Relaxed structures: amorphous As30Se50Te20

A learned potential made each cell by melting and quenching, and DFT then relaxed it at 0 K.

A cell of the glass, with its volume free (As30Se50Te20), relaxed in r2SCAN+rVV10:
100
Lattice="14.44 0 0 0 14.44 0 0 0 14.44" pbc="T T T"
Te 7.516 2.991 0.192
Se 1.709 12.917 0.459
As 2.31 10.609 0.564
Se 9.091 13.168 0.876
Te 2.904 3.748 0.99
Se 4.351 13.724 0.982
Se 0.325 3.416 1.282
Se 4.803 8.514 1.391
Te 10.946 3.798 1.74
Te 13.552 5.711 1.744
Te 5.811 4.749 1.779
Se 0.541 9.584 1.92
Se 8.856 2.187 2.138
As 9.218 6.655 2.441
As 7.427 12.197 2.353
As 13.514 1.112 2.625
Te 11.189 10.341 2.693
Se 5.936 14.013 2.848
Se 8.091 8.771 2.919
Se 2.588 6.538 3.024
Te 11.56 7.716 3.241
Te 3.593 1.993 3.341
As 5.91 7.915 3.493
Se 11.935 2.597 3.749
As 1.964 8.794 3.709
Se 13.276 13.358 3.784
As 0.531 5.638 4.028
Se 9.014 13.159 4.062
Se 0.784 1.755 4.206
Te 5.796 3.529 4.211
Se 2.354 12.661 4.305
Se 5.296 9.986 4.594
Te 8.781 5.392 4.754
Se 0.099 7.801 4.964
As 0.575 13.942 5.307
Se 8.842 11.6 5.809
Se 3.736 1.257 6
As 4.009 13.293 5.95
Te 12.421 5.227 6.121
Te 8.615 7.725 6.223
Se 11.403 0.727 6.413
Se 9.459 2.008 6.379
Se 3.972 5.835 6.737
As 5.109 9.044 6.849
Te 12.094 9.366 6.945
Se 0.182 4.315 7.008
As 7.611 0.465 7.084
Se 2.749 9.323 7.278
Se 6.975 4.031 7.354
Se 8.915 13.029 7.731
Se 12.841 12.633 7.807
As 2.177 7.032 7.912
Se 5.896 11.06 7.972
Se 2.65 13.017 7.98
As 12.172 7.006 8.064
As 9.723 6.635 8.324
Se 14.354 1.066 8.665
As 5.184 5.035 8.69
As 12.067 0.359 8.765
As 10.869 10.36 9.043
Te 3.366 2.363 9.076
As 8.437 3.305 9.16
As 14.09 3.401 9.23
Se 11.727 3.45 9.193
As 14.181 11.203 9.262
Se 7.734 0.979 9.437
Se 6.337 7.06 9.424
As 4.005 11.528 9.378
Se 9.387 8.556 9.725
Se 2.998 7.002 10.208
Se 5.258 13.309 10.524
Se 12.608 10.11 10.741
As 3.348 0.299 10.808
Se 0.875 12.655 10.8
Se 6.943 3.73 11.043
As 3.85 3.7 11.329
Te 11.111 5.244 11.33
As 0.996 6.224 11.329
As 7.206 6.107 11.468
Se 8.575 12.214 11.821
As 12.716 1.885 12.107
Se 1.649 4.06 12.266
Se 11.769 13.278 12.336
Se 4.314 1.649 12.567
Se 6.515 9.256 12.566
Se 9.255 1.323 12.698
Se 1.566 9.812 12.848
Se 12.845 4.175 12.924
As 14.184 13.116 12.932
Se 5.341 6.018 13.066
Te 9.041 10.07 13.095
Se 0.242 1.011 13.256
As 7.715 13.815 13.466
Te 1.661 7.315 13.613
Te 10.324 6.836 13.663
As 11.304 0.766 13.801
Se 12.523 8.149 13.906
Te 5.424 11.757 14.235
Te 11.91 10.566 14.325
As 6.556 7.69 14.382

A cell of the glass, with its volume free (As30Se50Te20), relaxed in r2SCAN+rVV10:
100
Lattice="14.6495 0 0 0 14.6495 0 0 0 14.6495" pbc="T T T"
As 7.835 4.698 0.062
Se 10.349 12.553 0.103
As 3.56 0.662 0.186
Se 6.577 2.608 0.166
Se 6.608 13.54 0.419
Te 6.654 10.542 0.609
Se 1.326 14.486 0.624
Se 12.511 0.784 0.661
Se 11.588 7.297 0.707
Se 5.667 8.036 0.864
Se 0.334 3.343 1.387
Te 9.757 4.08 1.814
Se 5.608 5.333 2.13
As 11.526 11.99 2.129
Se 3.593 2.121 2.183
Te 3.316 11.44 2.233
As 5.897 2.889 2.475
Se 10.389 9.882 2.604
Se 14.404 10.498 2.568
Te 9.552 0.718 2.676
Te 6.894 14.612 2.734
Se 13.257 3.164 2.927
Te 7.984 10.692 3.058
Te 0.499 8.173 3.508
Te 3.416 5.39 3.624
As 1.182 12.119 3.679
Se 10.395 13.267 3.848
Se 8.828 4.735 4.096
Se 4.983 11.899 4.09
As 13.989 1.219 4.196
As 9.777 6.961 4.256
Te 6.426 8.102 4.362
Se 12.02 6.227 4.624
Se 0.892 5.658 5.032
As 13.038 8.409 5.058
Se 1.178 2.299 5.322
Se 12.004 1.636 5.541
As 4.797 9.909 5.476
Se 1.819 11.043 5.726
Se 7.703 0.831 5.778
Te 4.797 6.302 5.84
Te 2.635 0.29 5.854
Se 13.821 13.349 5.911
Te 8.728 7.469 6.672
As 11.71 14.158 6.733
As 1.606 7.014 6.814
As 7.63 3.068 6.899
Te 14.031 10.965 7
Se 6.207 11.061 7.022
As 11.019 4.291 7.097
Se 13.907 7.895 7.31
As 6.12 0.072 7.449
Se 11.318 11.006 7.609
Se 13.217 3.745 7.885
Se 1.842 4.938 8.034
Te 10.858 6.666 8.281
Se 5.883 2.302 8.393
Se 9.438 2.97 8.475
Te 2.288 0.261 8.591
Te 4.061 11.241 8.613
Se 7.974 13.854 8.75
Se 12.405 0.332 8.934
As 0.338 13.236 9.314
As 11.522 9.884 9.686
As 13.326 5.063 9.918
Se 6.073 8.17 9.904
Se 9.114 10.035 9.996
As 10.97 13.484 10.199
As 5.881 10.541 10.349
Se 1.473 11.176 10.257
As 2.419 5.107 10.376
As 8.396 7.781 10.547
Se 1.901 7.434 10.683
As 6.652 13.588 10.745
Se 11.763 3.621 11.029
Se 0.434 3.945 11.138
Se 12.38 11.707 11.07
Se 0.567 14.407 11.445
Se 6.861 1.077 11.862
Se 11.237 0.316 12.104
As 10.599 5.357 12.215
Se 8.282 12.6 12.228
Te 13.763 8.667 12.374
As 1.405 12.346 12.416
Se 3.731 13.003 12.465
Se 5.25 5.433 12.612
Te 4.535 10.558 12.654
Te 2.968 2.346 12.848
Se 9.168 3.587 13.031
As 2.757 7.588 12.998
Se 8.303 7.75 12.996
As 5.893 7.757 13.159
As 8.247 0.005 13.55
As 12.314 13.581 13.733
Se 1.189 9.246 13.79
Se 11.968 9.3 13.94
Te 12.529 5.443 13.986
As 14.591 1.611 14.335
Se 1.868 5.796 14.269
As 3.888 4.378 14.356

A cell of the glass, with its volume free (As30Se50Te20), relaxed in r2SCAN+rVV10:
100
Lattice="14.5206 0 0 0 14.5206 0 0 0 14.5206" pbc="T T T"
Se 7.73 1.224 0.134
As 5.487 9.333 0.059
As 5.613 2.448 0.335
As 10.872 12.091 0.26
Se 12.805 2.732 0.447
Se 3.081 9.417 0.404
Se 6.831 5.279 0.503
As 3.285 11.854 0.552
Se 5.702 11.678 0.715
Se 11.164 14.355 1.019
Te 8.921 6.44 1.35
Se 12.867 11.094 1.287
Se 3.422 4.654 1.452
Se 8.768 10.257 1.591
As 12.129 8.809 1.677
Se 14.368 7.963 1.796
As 5.055 6.393 1.906
Se 1.437 1.909 2.333
As 8.014 1.551 2.508
Se 5.708 2.304 2.754
As 14.4 3.627 3.042
Se 7.717 13.787 3.138
Te 7.472 8.778 3.27
Te 1.147 13.297 3.502
Se 3.314 7.991 3.61
Se 10.504 12.276 3.815
Se 5.818 5.332 3.932
Se 11.466 8.762 4.051
As 4.169 10.838 4.14
As 12.511 0.597 4.241
Se 1.337 5.145 4.214
Te 1.014 10.605 4.223
Te 3.866 13.554 4.167
Te 13.897 6.859 4.267
Se 6.588 10.791 4.657
As 12.252 10.958 4.914
Se 10.35 1.321 4.983
Se 13.476 2.661 5.046
As 9.131 13.732 5.147
Te 4.77 7.23 5.448
Se 10.368 5.441 6.033
Te 6.074 1.312 6.183
Te 13.513 13.729 6.344
Se 3.939 10.297 6.501
As 8.205 6.372 6.568
As 9.075 9.987 6.642
As 1.607 10.813 6.794
Te 3.405 1.637 6.923
Se 13.735 5.774 6.995
Se 11.431 10.471 7.116
Te 3.562 5.128 7.186
Te 0.755 8.141 7.243
Se 2.871 13.624 7.36
As 11.627 6.709 7.658
As 6.314 12.55 7.812
Te 11.278 13.79 7.968
Se 0.635 2.514 8.148
Se 8.713 8.129 8.15
Se 7.009 0.317 8.313
Se 7.554 4.824 8.307
Se 8.495 11.612 8.331
Te 11.539 1.916 8.696
Te 5.421 6.06 8.983
As 2.272 3.67 9.442
Se 11.245 5.209 9.522
Te 2.238 7.77 9.603
Se 14.191 12.541 9.796
Se 5.333 11.851 9.924
Te 1.973 13.699 9.851
As 13.887 1.477 9.968
Se 12.895 9.261 10.072
As 8.998 1.978 10.391
As 0.532 10.311 10.424
Te 0.698 5.503 10.575
As 6.89 10.169 10.736
Se 4.509 0.921 10.753
As 10.789 6.991 11.048
As 9.91 12.403 11.059
Se 8.549 14.356 11.518
As 2.754 2.334 11.636
Se 13.97 3.159 11.587
Se 7.078 2.964 11.735
Se 10.577 3.016 11.868
Se 8.667 6.336 11.957
Se 4.051 4.295 12.244
Se 5.115 9.286 12.16
As 12.533 9.188 12.487
Se 8.233 11.297 12.474
Se 11.845 12.4 12.572
Se 3.039 12.382 12.697
As 4.895 13.962 12.723
Se 12.47 6.704 12.751
Se 0.282 9.939 12.82
As 8.733 4.05 13.072
As 12.298 0.736 13.602
Te 2.37 5.437 13.772
Se 0.044 14.382 13.836
Te 8.849 8.554 14.036
Se 3.866 0.705 14.494
As 0.6 2.113 14.501

A cell of the glass, with its volume free (As30Se50Te20), relaxed in r2SCAN+rVV10:
100
Lattice="14.5206 0 0 0 14.5206 0 0 0 14.5206" pbc="T T T"
As 13.52 8.855 0.475
Te 0.673 0.946 0.566
Te 12.404 5.02 0.555
Se 7.723 3.955 0.986
As 6.495 6.007 1.021
Se 10.266 6.924 1.052
Se 8.632 9.907 1.063
As 8.081 12.304 1.201
Te 11.503 0.67 1.302
Se 1.07 12.945 1.28
As 14.186 6.64 1.534
Se 4.269 2.315 1.647
As 6.317 9.401 1.636
Se 7.319 0.61 1.934
As 2.086 10.172 1.92
As 3.251 4.519 2.134
Se 5.889 11.747 2.168
Se 2.861 7.974 2.606
As 6.415 2.793 2.706
Se 14.271 1.674 2.847
Te 10.869 8.442 2.972
Se 5.236 5.555 3.093
Se 0.003 10.217 3.133
Se 9.389 12.578 3.249
As 14.16 12.711 3.281
Se 10.591 1.625 3.473
Se 13.024 7.052 3.686
As 8.617 0.228 3.918
Te 12.101 4.571 3.983
Se 2.134 4.33 4.255
Te 1.67 1.749 4.52
Se 8.403 4.956 4.687
Te 3.366 8.448 5.082
Te 3.669 11.2 5.064
Te 6.451 11.216 5.111
Se 0.978 13.27 5.082
Se 4.968 0.91 5.514
As 6.391 4.346 5.874
Se 12.453 10.151 5.931
Se 12.175 13.937 6.079
As 9.726 3.645 6.263
Se 13.264 4.355 6.268
As 0.297 10.284 6.469
Se 9.366 11.789 6.467
As 6.815 0.502 6.785
As 11.943 6.246 7.023
Te 0.829 7.702 6.995
Se 6.345 6.35 7.152
As 11.632 11.933 7.318
As 2.722 2.664 7.427
Se 7.673 2.961 7.501
Se 6.186 10.707 7.731
Te 10.69 0.611 7.76
As 4.184 5.718 8.039
As 3.865 13.649 8.018
Se 10.082 5.143 8.125
As 8.452 10.681 8.42
Se 1.126 4.204 8.53
Se 2.114 0.712 8.667
Se 4.679 3.423 8.688
Se 0.126 11.174 8.707
Se 5.851 0.056 8.991
Te 13.419 7.129 9.009
As 2.418 10.445 9.041
As 12.682 0.547 9.479
Se 4.501 6.966 10.057
Te 10.525 8.366 10.102
Se 3.469 12.346 10.072
Se 12.671 2.845 10.171
Se 8.526 12.408 10.228
As 2.108 7.217 10.349
As 0.522 3.011 10.54
Te 7.806 8.084 10.594
As 10.891 12.101 10.8
Te 8.756 2.166 10.853
Te 6.816 4.147 11.163
Se 2.181 9.474 11.224
Se 11.367 14.425 11.387
Se 0.69 0.14 11.916
As 3.189 0.333 11.854
As 14.316 4.922 11.997
Se 0.282 12.303 12.214
Te 6.703 10.602 12.284
Se 3.163 2.773 12.422
Se 1.858 6.085 12.445
Se 10.223 5.602 12.481
As 7.949 6.191 12.521
Se 13.147 8.051 12.71
As 10.756 8.065 12.791
Se 10.755 11.38 13.088
Te 6.141 13.382 13.082
Te 8.438 1.075 13.349
As 5.29 3.148 13.502
Se 4.759 5.484 13.91
Se 3.766 13.778 13.931
Se 5.239 9.299 13.976
Se 10.686 2.261 14.097
Se 0.061 3.783 14.123
Te 13.147 12.174 14.128
Se 1.301 9.247 14.363

A cell of the glass, with its volume free (As30Se50Te20), relaxed in r2SCAN+rVV10:
100
Lattice="14.5269 0 0 0 14.5269 0 0 0 14.5269" pbc="T T T"
Se 2.689 11.188 0.246
Se 9.49 11.645 0.2
Se 7.03 1.577 0.498
Se 11.035 3.88 0.592
Se 5.324 13.226 0.602
As 1.74 13.385 0.568
Se 8.051 7.352 0.851
As 7.202 3.911 1.144
Te 14.049 1.536 1.446
Se 13.642 7.14 1.578
Te 1.9 2.724 1.702
Se 2.792 7.524 1.661
Se 5.657 9.533 2.198
As 12.386 9.084 2.34
Te 12.58 12.752 2.438
As 10.758 5.364 2.469
Se 14.121 10.747 2.605
Se 10.484 1.032 2.7
Se 5.324 3.712 2.685
Se 2.453 13.304 2.876
As 5.37 1.338 3.244
As 0.924 7.251 3.167
Se 9.036 10.376 3.405
As 3.751 8.779 3.471
As 1.838 0.959 3.749
Te 8.656 13.967 3.691
Se 12.357 4.085 3.769
Te 8.807 4.13 3.888
Te 1.27 4.765 4.009
As 6.81 10.021 4.259
As 9.67 8.271 4.526
Se 6.075 12.302 4.536
As 10.744 2.509 4.65
Se 12.055 8.492 4.666
Se 7.197 1.194 4.824
Te 4.889 6.78 4.827
Se 3.824 1.522 5.068
Te 11.971 13.302 5.171
Te 14.285 1.692 6.043
Se 3.224 11.145 6.192
Te 2.345 6.087 6.412
Te 13.881 12.028 6.52
As 7.893 5.865 6.582
Se 6.507 3.882 6.722
Se 9.188 8.73 6.83
As 5.223 12.4 6.865
Te 1.26 14.189 6.943
As 5.333 8.614 7.048
Se 9.467 0.768 7.149
Te 11.22 10.206 7.532
As 8.493 13.044 7.625
Se 0.079 5.458 7.695
Se 12.858 2.581 8.022
Se 9.465 4.731 8.044
Se 6.387 10.827 8.149
Se 6.694 7.13 8.422
As 4.951 4.614 8.463
Te 11.49 6.232 8.463
Te 2.237 10.617 8.464
Te 3.298 8.045 8.694
Se 4.296 2.269 8.984
As 11.908 0.62 9.108
As 8.331 1.652 9.065
Se 10.028 11.826 9.059
As 0.623 3.895 9.472
Se 13.687 8.328 9.544
Se 7.498 13.942 9.623
Se 10.377 2.016 10.367
Se 10.186 7.415 10.368
Se 6.248 4.825 10.496
Se 2.35 5.415 10.491
As 11.837 9.166 10.821
Se 13.6 0.478 10.86
Se 13.282 4.472 10.919
As 13.444 12.614 11.043
As 5.696 9.426 11.263
Te 5.107 2.7 11.41
As 0.116 7.2 11.647
Se 4.705 11.58 11.697
Se 1.22 12.394 11.683
Se 8.008 9.854 11.814
Se 1.994 8.749 12.235
Se 1.546 2.265 12.261
As 2.767 4.317 12.596
As 10.321 12.923 12.833
Se 12.93 8.423 12.904
Te 8.532 1.552 12.973
As 14.021 3.391 13.035
Te 10.37 5.272 12.99
As 6.362 12.782 12.988
As 7.084 6.792 13.246
Se 5.053 8.121 13.237
As 0.86 10.568 13.3
Se 12.57 12.227 13.299
Se 10.695 0.536 13.851
Se 5.783 4.836 13.912
Se 0.72 5.248 13.96
As 7.413 10.743 13.978
Te 10.382 7.696 14.22
Se 3.683 0.18 14.295

A cell of the glass, with its volume free (As30Se50Te20), relaxed in r2SCAN+rVV10:
100
Lattice="14.603 0 0 0 14.603 0 0 0 14.603" pbc="T T T"
As 4.147 4.389 0.015
As 7.973 2.803 0.288
Se 8.412 9.851 0.267
Se 1.777 11.423 0.318
Te 13.023 12.802 0.295
Se 0.16 1.403 0.444
Se 7.358 5.149 0.646
Se 4.963 9.681 0.797
Te 10.886 14.411 0.78
Se 12.162 10.398 0.851
As 6.695 11.292 1.22
Se 12.861 4.652 1.532
Te 2.376 4.719 1.9
As 10.039 10.58 1.95
Se 4.251 14.141 1.95
As 13.211 2.277 2.187
As 3.299 10.843 2.158
Se 8.741 2.177 2.544
Se 13.594 7.924 2.518
Se 2.412 8.624 2.783
As 10.521 8.316 2.918
Te 1.96 0.528 3.087
Se 5.786 3.409 3.181
Se 5.371 6.877 3.246
Se 9.497 4.283 3.309
As 13.955 5.661 3.439
Te 0.177 13.066 3.516
Se 5.842 14.287 3.696
As 4.067 4.946 3.872
Se 8.301 8.38 3.987
As 0.444 9.272 3.991
Se 0.003 2.459 4.058
Te 10.167 13.2 4.311
Se 5.468 10.285 4.491
As 4.933 1.684 4.661
As 11.331 3.558 4.705
Se 11.551 9.46 4.781
Se 12.066 5.811 4.991
As 4.55 8.188 5.134
As 7.531 6.15 5.361
Te 3.33 11.488 5.602
Se 0.692 7.705 5.823
Se 8.675 11.803 5.75
As 9.464 9.476 5.955
Te 11.675 14.585 6.239
Te 0.556 12.769 6.32
Se 6.503 1.777 6.509
As 9.925 3.601 6.815
Se 3.328 4.308 6.79
Se 6.332 7.643 6.803
Se 1.527 0.447 6.897
Te 5.846 4.209 7.145
Se 9.245 5.921 7.078
As 13.64 3.632 7.201
As 14.252 9.137 7.471
Se 9.776 0.34 7.859
Te 4.045 10.308 8.007
Se 12.374 7.782 8.217
As 11.037 9.797 8.319
Se 6.217 11.596 8.431
Te 14.441 1.462 8.539
Se 11.616 3.801 8.521
Se 0.318 5.267 8.451
As 2.283 3.879 8.993
Se 1.315 8.578 9.119
Se 4.148 0.964 9.173
Se 9.039 9.045 9.406
Se 12.632 13.019 9.425
Se 1.836 12.412 9.551
As 10.327 13.64 9.864
As 6.207 1.829 9.987
Se 3.688 5.439 10.126
As 12.44 10.769 10.237
Se 7.286 14.304 10.443
As 5.483 12.681 10.46
As 10.041 7.265 10.649
As 1.121 10.402 10.729
Se 10.502 1.019 11.255
As 3.13 1.791 11.344
Te 0.652 13.792 11.394
Te 14.082 3.289 11.486
Te 7.845 6.261 11.674
Se 3.175 9.729 11.784
Se 10.709 11.045 11.852
Te 6.951 11.141 12.014
Te 12.655 5.575 12.075
As 2.353 5.896 12.097
Se 5.304 2.339 12.201
Se 2.752 14.425 12.708
Te 10.968 8.693 12.768
Se 14.394 9.063 13.102
Se 13.248 1.555 13.204
Te 9.192 14.438 13.158
Se 2.126 3.791 13.342
Se 4.302 6.486 13.406
Se 10.006 3.522 13.795
As 9.239 5.82 13.87
As 2.072 9.251 13.908
Se 6.392 12.765 13.931
Te 13.963 6.747 14.224
